Relaxed structures from a DFT study of C on Si's site at the perfect 60° dislocation in Si (Fd-3m)

They can include metastable forms and reference structures, such as a clean host or a free molecule. Learned potentials proposed many of the starting structures, and made any amorphous part.

The defect in the dipole's cell (CSi575), relaxed in r2SCAN:
576
Lattice="18.2425 -18.9558 -1.0481 21.6862 18.9558 0.6063 0 0 15.3992" pbc="T T T"
Si 23.815 -0.399 -0.18
Si 25.948 0.449 -0.181
Si 17.626 -2.766 -0.062
Si 19.811 -16.204 0.01
Si 22.1 -15.403 0.022
Si 22.264 -5.92 0.048
Si 15.475 -3.605 0.006
Si 22.112 -3.555 -0.034
Si 24.32 -2.728 -0.017
Si 15.466 -15.434 0.067
Si 15.631 -13.083 0.136
Si 22.271 -13.033 0.071
Si 17.838 -12.253 0.089
Si 24.546 -12.268 0.111
Si 17.889 -9.892 0.107
Si 24.595 -9.871 0.108
Si 20.101 -9.084 0.081
Si 13.49 -6.85 0.145
Si 20.052 -6.721 0.051
Si 26.847 -6.639 0.12
Si 15.634 -5.961 0.087
Si 29.105 -3.292 0.133
Si 11.299 -3.177 0.143
Si 13.517 -9.174 0.176
Si 26.851 -9.068 0.167
Si 29.099 -5.75 0.184
Si 11.313 -9.919 0.342
Si 10.892 -0.929 0.331
Si 31.536 -2.627 0.352
Si 9.129 -6.141 0.483
Si 38.784 -0.427 0.512
Si 32.176 -0.306 0.464
Si 34.465 0.399 0.529
Si 6.914 -6.778 0.604
Si 9.145 -3.855 0.588
Si 34.93 2.733 0.729
Si 4.989 -2.748 0.756
Si 32.981 6.718 0.883
Si 5.431 -0.412 0.969
Si 7.707 0.309 1.039
Si 1.137 0.408 0.973
Si 30.495 3.789 0.996
Si 30.749 6.084 1.007
Si 8.398 2.619 1.133
Si 28.597 9.874 1.142
Si 28.968 1.26 1.157
C 28.678 3.166 1.295
Si 10.843 3.29 1.341
Si 10.843 5.745 1.295
Si 26.448 6.826 1.333
Si 13.089 9.063 1.313
Si 26.4 9.141 1.306
Si 24.306 13.059 1.349
Si 17.681 5.912 1.431
Si 24.308 5.933 1.394
Si 13.097 6.636 1.358
Si 19.893 6.708 1.429
Si 19.84 9.071 1.399
Si 15.346 9.863 1.372
Si 22.052 9.875 1.374
Si 22.098 12.234 1.394
Si 15.391 12.259 1.37
Si 17.666 13.02 1.411
Si 24.458 15.412 1.418
Si 15.629 2.726 1.493
Si 22.306 2.746 1.538
Si 17.839 3.546 1.512
Si 24.455 3.577 1.474
Si 17.829 15.388 1.461
Si 20.115 16.185 1.475
Si 13.977 -0.458 1.673
Si 20.535 -0.414 1.726
Si 16.116 0.388 1.661
Si 22.708 0.406 1.734
Si 27.224 -0.183 1.751
Si 18.746 -15.401 1.947
Si 18.758 -3.568 1.879
Si 25.576 -3.446 1.937
Si 14.378 -2.809 1.925
Si 20.942 -2.76 1.867
Si 16.505 -16.239 1.97
Si 18.926 -13.039 2.003
Si 21.167 -12.233 1.997
Si 21.224 -9.863 2.006
Si 16.793 -9.098 2.036
Si 23.465 -9.066 2.022
Si 16.738 -6.745 2.012
Si 23.435 -6.679 1.984
Si 18.922 -5.928 1.966
Si 25.674 -5.847 2.02
Si 12.365 -3.907 2.046
Si 27.829 -2.525 1.985
Si 14.573 -12.258 2.066
Si 14.609 -9.924 2.095
Si 27.975 -9.918 2.11
Si 30.231 -6.615 2.133
Si 12.436 -6.19 2.123
Si 32.52 -5.877 2.244
Si 10.237 -9.165 2.305
Si 32.636 -3.49 2.282
Si 34.984 -2.762 2.347
Si 31.098 0.778 2.261
Si 10.232 -6.864 2.366
Si 35.484 -0.429 2.437
Si 8.125 -2.951 2.548
Si 37.757 0.379 2.455
Si 5.865 -5.962 2.554
Si 5.938 -3.636 2.65
Si 33.924 3.636 2.648
Si 10.846 -0.898 2.777
Si 31.711 2.98 2.766
Si 34.052 5.956 2.778
Si 2.183 -0.402 2.898
Si 4.472 0.404 2.937
Si 8.567 -0.669 2.96
Si 4.947 2.741 2.995
Si 27.807 3.636 3.007
Si 29.716 6.848 2.978
Si 29.697 9.146 3.04
Si 7.296 3.465 3.06
Si 7.419 5.857 3.093
Si 27.589 5.975 3.179
Si 9.709 6.6 3.196
Si 11.964 9.905 3.219
Si 25.315 9.928 3.227
Si 12.152 2.625 3.322
Si 14.289 5.878 3.305
Si 16.525 6.691 3.343
Si 23.198 6.725 3.314
Si 16.485 9.072 3.307
Si 23.141 9.079 3.293
Si 18.725 9.858 3.324
Si 18.775 12.227 3.334
Si 25.348 12.255 3.262
Si 21.016 13.026 3.33
Si 25.661 2.813 3.35
Si 14.401 3.494 3.383
Si 21.183 3.558 3.444
Si 21.014 5.916 3.36
Si 21.188 15.386 3.389
Si 23.433 16.214 3.372
Si 12.691 0.305 3.502
Si 18.999 2.748 3.461
Si 17.222 -0.423 3.63
Si 19.385 0.401 3.623
Si 23.923 -0.383 3.678
Si 26.085 0.498 3.681
Si 22.117 -3.549 3.811
Si 17.637 -2.766 3.795
Si 24.333 -2.727 3.832
Si 19.811 -16.201 3.861
Si 15.434 -15.433 3.895
Si 22.096 -15.395 3.871
Si 22.269 -13.028 3.92
Si 17.834 -12.254 3.935
Si 20.1 -9.083 3.928
Si 20.053 -6.718 3.895
Si 15.642 -5.956 3.942
Si 22.267 -5.916 3.895
Si 15.49 -3.602 3.851
Si 11.222 -3 3.856
Si 15.621 -13.079 3.972
Si 24.543 -12.264 3.958
Si 17.887 -9.892 3.954
Si 24.594 -9.869 3.955
Si 26.85 -9.068 4.012
Si 26.844 -6.639 3.966
Si 29.092 -5.748 4.024
Si 29.089 -3.291 3.972
Si 13.544 -9.181 4.055
Si 13.513 -6.871 4.05
Si 11.338 -9.901 4.199
Si 31.503 -2.621 4.184
Si 32.019 -0.273 4.189
Si 9.138 -6.101 4.319
Si 34.373 0.414 4.315
Si 6.922 -6.757 4.447
Si 9.137 -3.801 4.411
Si 38.795 -0.433 4.366
Si 34.881 2.74 4.547
Si 5.014 -2.749 4.623
Si 33.013 6.747 4.742
Si 1.126 0.412 4.819
Si 30.806 3.796 4.792
Si 5.53 -0.423 4.86
Si 30.8 6.093 4.863
Si 7.876 0.289 4.977
Si 8.43 2.625 4.995
Si 28.602 9.891 4.987
Si 10.849 5.749 5.15
Si 26.459 6.793 5.09
Si 26.414 9.118 5.104
Si 28.705 2.962 5.162
Si 10.859 3.298 5.2
Si 24.311 5.938 5.228
Si 13.101 6.637 5.21
Si 13.091 9.063 5.164
Si 15.348 9.861 5.225
Si 22.054 9.874 5.226
Si 22.1 12.235 5.247
Si 15.394 12.254 5.223
Si 24.311 13.057 5.212
Si 15.618 2.726 5.343
Si 24.517 3.591 5.281
Si 17.68 5.908 5.283
Si 19.894 6.705 5.282
Si 19.841 9.07 5.251
Si 17.668 13.015 5.263
Si 17.833 15.381 5.312
Si 24.473 15.413 5.283
Si 20.115 16.181 5.324
Si 22.354 2.758 5.356
Si 17.835 3.541 5.365
Si 13.845 -0.502 5.498
Si 16.012 0.377 5.498
Si 22.719 0.413 5.546
Si 20.555 -0.41 5.555
Si 18.767 -3.569 5.731
Si 20.95 -2.757 5.716
Si 27.246 -0.319 5.668
Si 16.481 -16.233 5.807
Si 18.731 -15.405 5.791
Si 21.159 -12.242 5.847
Si 23.418 -6.703 5.834
Si 18.933 -5.928 5.817
Si 12.293 -3.738 5.811
Si 25.544 -3.504 5.792
Si 14.38 -2.811 5.763
Si 18.917 -13.044 5.852
Si 14.59 -12.276 5.925
Si 21.215 -9.873 5.856
Si 16.801 -9.096 5.888
Si 23.454 -9.084 5.872
Si 16.749 -6.741 5.862
Si 12.388 -6.063 5.94
Si 25.652 -5.887 5.872
Si 27.791 -2.634 5.852
Si 14.629 -9.95 5.957
Si 27.975 -9.912 5.958
Si 30.229 -6.604 5.979
Si 10.241 -9.145 6.148
Si 32.518 -5.862 6.085
Si 32.636 -3.467 6.118
Si 10.222 -6.843 6.207
Si 34.982 -2.752 6.187
Si 35.44 -0.413 6.24
Si 31.362 0.657 6.226
Si 37.732 0.385 6.282
Si 5.884 -5.961 6.409
Si 8.187 -2.953 6.421
Si 29.087 0.903 6.364
Si 5.982 -3.63 6.513
Si 33.986 3.624 6.538
Si 34.069 5.95 6.634
Si 2.161 -0.4 6.732
Si 4.431 0.415 6.748
Si 31.801 2.937 6.656
Si 4.942 2.748 6.838
Si 29.709 6.849 6.817
Si 8.767 -0.728 6.917
Si 7.293 3.48 6.901
Si 7.416 5.868 6.938
Si 29.702 9.148 6.879
Si 27.592 3.859 7.043
Si 27.513 6.143 7.04
Si 9.708 6.608 7.044
Si 23.152 9.076 7.14
Si 11.964 9.913 7.067
Si 25.344 9.879 7.067
Si 25.372 12.223 7.106
Si 12.157 2.594 7.182
Si 25.572 2.791 7.236
Si 14.402 3.485 7.239
Si 14.288 5.87 7.158
Si 21.028 5.912 7.208
Si 16.524 6.687 7.196
Si 23.214 6.724 7.162
Si 16.484 9.067 7.159
Si 18.724 9.855 7.176
Si 18.773 12.224 7.186
Si 21.012 13.022 7.181
Si 21.18 15.383 7.239
Si 23.419 16.215 7.218
Si 19.023 2.75 7.302
Si 21.216 3.553 7.28
Si 17.226 -0.417 7.445
Si 12.754 0.279 7.426
Si 23.825 -0.403 7.512
Si 19.403 0.401 7.452
Si 25.962 0.442 7.497
Si 17.631 -2.76 7.637
Si 19.799 -16.202 7.711
Si 22.092 -15.403 7.723
Si 20.05 -6.722 7.749
Si 22.261 -5.925 7.747
Si 15.481 -3.596 7.706
Si 22.109 -3.559 7.663
Si 24.317 -2.738 7.681
Si 15.468 -15.434 7.769
Si 15.63 -13.083 7.836
Si 22.267 -13.035 7.771
Si 17.837 -12.252 7.789
Si 24.543 -12.271 7.811
Si 17.888 -9.892 7.807
Si 24.592 -9.875 7.807
Si 20.099 -9.086 7.781
Si 13.502 -6.832 7.845
Si 26.843 -6.646 7.819
Si 15.644 -5.95 7.786
Si 29.095 -3.302 7.835
Si 11.299 -3.178 7.843
Si 13.541 -9.15 7.876
Si 26.849 -9.073 7.865
Si 29.096 -5.755 7.882
Si 11.342 -9.881 8.043
Si 31.535 -2.632 8.048
Si 10.892 -0.929 8.031
Si 32.218 -0.322 8.148
Si 9.129 -6.143 8.183
Si 38.776 -0.424 8.212
Si 34.492 0.398 8.217
Si 6.915 -6.786 8.305
Si 9.145 -3.858 8.288
Si 34.935 2.733 8.431
Si 4.989 -2.75 8.455
Si 30.786 3.846 8.612
Si 33.023 6.77 8.583
Si 5.429 -0.413 8.669
Si 7.706 0.308 8.739
Si 1.13 0.409 8.673
Si 30.809 6.131 8.704
Si 29.042 0.923 8.822
Si 8.397 2.619 8.832
Si 28.601 9.863 8.843
Si 28.628 3.166 9.008
Si 10.843 3.291 9.04
Si 10.842 5.746 8.994
Si 26.449 6.799 9.022
Si 13.089 9.064 9.011
Si 26.407 9.118 9
Si 24.314 13.04 9.048
Si 17.689 5.911 9.131
Si 24.305 5.931 9.09
Si 13.097 6.637 9.057
Si 19.903 6.704 9.129
Si 19.847 9.068 9.099
Si 15.345 9.865 9.071
Si 22.06 9.87 9.074
Si 22.102 12.229 9.093
Si 15.39 12.262 9.068
Si 17.665 13.023 9.11
Si 24.461 15.399 9.117
Si 15.643 2.728 9.194
Si 22.327 2.747 9.235
Si 17.86 3.547 9.213
Si 24.477 3.581 9.164
Si 17.826 15.393 9.161
Si 20.113 16.187 9.175
Si 13.979 -0.456 9.374
Si 20.545 -0.412 9.425
Si 27.188 -0.289 9.445
Si 16.119 0.389 9.362
Si 22.723 0.405 9.431
Si 18.759 -3.567 9.579
Si 25.546 -3.496 9.639
Si 14.38 -2.807 9.626
Si 20.944 -2.76 9.567
Si 16.49 -16.238 9.683
Si 18.734 -15.403 9.653
Si 18.92 -13.042 9.705
Si 21.161 -12.24 9.698
Si 21.216 -9.871 9.706
Si 16.794 -9.099 9.737
Si 23.455 -9.08 9.722
Si 16.739 -6.745 9.712
Si 23.42 -6.7 9.684
Si 18.923 -5.928 9.667
Si 25.655 -5.882 9.72
Si 12.367 -3.906 9.747
Si 27.786 -2.604 9.694
Si 14.57 -12.264 9.77
Si 14.61 -9.927 9.797
Si 27.974 -9.92 9.809
Si 30.229 -6.616 9.833
Si 12.437 -6.189 9.823
Si 32.519 -5.877 9.943
Si 10.238 -9.163 10.007
Si 32.635 -3.49 9.983
Si 34.981 -2.76 10.048
Si 31.151 0.714 9.966
Si 10.232 -6.863 10.068
Si 35.48 -0.427 10.145
Si 8.125 -2.954 10.248
Si 37.751 0.379 10.16
Si 5.866 -5.966 10.252
Si 5.938 -3.639 10.348
Si 33.939 3.612 10.376
Si 10.846 -0.898 10.477
Si 31.736 2.934 10.48
Si 34.049 5.943 10.48
Si 2.179 -0.404 10.596
Si 4.469 0.404 10.636
Si 8.566 -0.671 10.659
Si 4.943 2.741 10.693
Si 29.72 6.826 10.683
Si 29.701 9.129 10.74
Si 7.294 3.464 10.758
Si 7.417 5.856 10.792
Si 27.554 6.048 10.941
Si 9.708 6.6 10.896
Si 11.963 9.905 10.918
Si 25.329 9.898 10.938
Si 12.155 2.626 11.019
Si 14.291 5.879 11.003
Si 16.528 6.692 11.041
Si 23.206 6.721 11.019
Si 16.486 9.073 11.005
Si 23.147 9.074 10.995
Si 18.727 9.858 11.022
Si 18.775 12.228 11.032
Si 25.355 12.233 10.965
Si 21.017 13.025 11.028
Si 25.57 2.798 11.114
Si 14.405 3.495 11.08
Si 27.647 3.733 11.078
Si 21.022 5.912 11.064
Si 21.188 15.387 11.087
Si 23.433 16.211 11.068
Si 12.691 0.305 11.201
Si 19.023 2.75 11.167
Si 21.216 3.556 11.157
Si 17.227 -0.422 11.329
Si 19.392 0.401 11.322
Si 23.935 -0.388 11.379
Si 26.103 0.49 11.382
Si 22.113 -3.553 11.513
Si 17.639 -2.766 11.495
Si 24.329 -2.737 11.534
Si 19.811 -16.202 11.56
Si 15.423 -15.436 11.619
Si 22.096 -15.396 11.571
Si 22.268 -13.03 11.62
Si 17.83 -12.256 11.638
Si 20.098 -9.086 11.63
Si 20.051 -6.72 11.597
Si 15.642 -5.957 11.642
Si 22.264 -5.921 11.596
Si 15.492 -3.602 11.552
Si 11.222 -3 11.556
Si 15.616 -13.082 11.678
Si 24.543 -12.267 11.658
Si 17.884 -9.895 11.656
Si 24.592 -9.873 11.655
Si 26.848 -9.074 11.714
Si 26.839 -6.648 11.668
Si 29.089 -5.759 11.729
Si 29.078 -3.308 11.677
Si 13.543 -9.184 11.756
Si 13.514 -6.873 11.75
Si 11.337 -9.906 11.899
Si 31.498 -2.637 11.89
Si 32.026 -0.296 11.918
Si 9.137 -6.101 12.021
Si 34.371 0.41 12.034
Si 6.922 -6.758 12.145
Si 9.137 -3.801 12.112
Si 38.791 -0.432 12.07
Si 5.014 -2.749 12.32
Si 34.864 2.736 12.291
Si 33.009 6.742 12.442
Si 1.123 0.412 12.519
Si 30.796 3.78 12.498
Si 5.53 -0.423 12.558
Si 30.798 6.079 12.573
Si 7.876 0.289 12.675
Si 8.431 2.626 12.692
Si 28.601 9.89 12.686
Si 10.849 5.75 12.848
Si 26.415 9.12 12.849
Si 10.859 3.299 12.898
Si 24.311 5.94 12.944
Si 13.101 6.638 12.908
Si 26.459 6.795 12.873
Si 13.091 9.064 12.863
Si 19.841 9.07 12.949
Si 15.347 9.862 12.923
Si 22.054 9.873 12.925
Si 22.1 12.234 12.945
Si 15.394 12.255 12.922
Si 24.312 13.055 12.906
Si 15.619 2.726 13.039
Si 17.68 5.908 12.982
Si 19.895 6.704 12.982
Si 17.668 13.016 12.961
Si 17.832 15.382 13.012
Si 24.473 15.411 12.979
Si 20.115 16.181 13.023
Si 22.358 2.758 13.105
Si 28.703 3.03 13.079
Si 17.836 3.54 13.061
Si 24.52 3.595 13.057
Si 13.845 -0.503 13.196
Si 16.012 0.376 13.196
Si 22.724 0.41 13.248
Si 20.558 -0.411 13.256
Si 18.765 -3.571 13.433
Si 20.949 -2.759 13.418
Si 27.239 -0.303 13.394
Si 16.49 -16.236 13.514
Si 18.738 -15.406 13.494
Si 21.161 -12.241 13.548
Si 23.419 -6.701 13.535
Si 18.93 -5.93 13.519
Si 12.293 -3.739 13.51
Si 25.546 -3.499 13.493
Si 14.38 -2.812 13.463
Si 18.92 -13.045 13.552
Si 14.578 -12.284 13.628
Si 21.216 -9.872 13.556
Si 16.795 -9.1 13.589
Si 23.456 -9.082 13.572
Si 16.746 -6.745 13.563
Si 12.387 -6.065 13.639
Si 25.654 -5.883 13.573
Si 27.793 -2.623 13.555
Si 14.621 -9.957 13.659
Si 27.976 -9.913 13.659
Si 30.23 -6.607 13.682
Si 10.239 -9.147 13.846
Si 32.519 -5.866 13.788
Si 32.637 -3.473 13.823
Si 10.223 -6.844 13.908
Si 34.982 -2.755 13.889
Si 31.329 0.664 13.939
Si 35.433 -0.415 13.957
Si 37.729 0.383 13.991
Si 5.883 -5.957 14.107
Si 8.187 -2.951 14.12
Si 29.061 0.936 14.123
Si 5.982 -3.627 14.212
Si 33.912 3.615 14.273
Si 34.055 5.937 14.338
Si 2.163 -0.399 14.429
Si 4.433 0.415 14.447
Si 31.7 2.945 14.429
Si 4.946 2.747 14.536
Si 29.703 6.861 14.518
Si 8.767 -0.726 14.616
Si 7.296 3.48 14.6
Si 7.418 5.868 14.637
Si 29.7 9.157 14.578
Si 9.709 6.607 14.745
Si 27.541 6.087 14.815
Si 23.147 9.081 14.843
Si 11.965 9.911 14.768
Si 25.332 9.905 14.783
Si 25.365 12.242 14.812
Si 12.155 2.594 14.879
Si 14.398 3.484 14.935
Si 14.286 5.87 14.856
Si 21.022 5.914 14.912
Si 16.521 6.687 14.893
Si 23.207 6.727 14.871
Si 16.483 9.067 14.857
Si 18.722 9.856 14.873
Si 18.772 12.224 14.884
Si 21.012 13.022 14.879
Si 21.181 15.383 14.937
Si 23.418 16.217 14.913
Si 19.003 2.746 15.006
Si 25.643 2.807 15.004
Si 21.189 3.553 14.995
Si 17.221 -0.422 15.144
Si 12.754 0.279 15.125
Si 27.737 3.793 15.11
Si 19.398 0.398 15.15
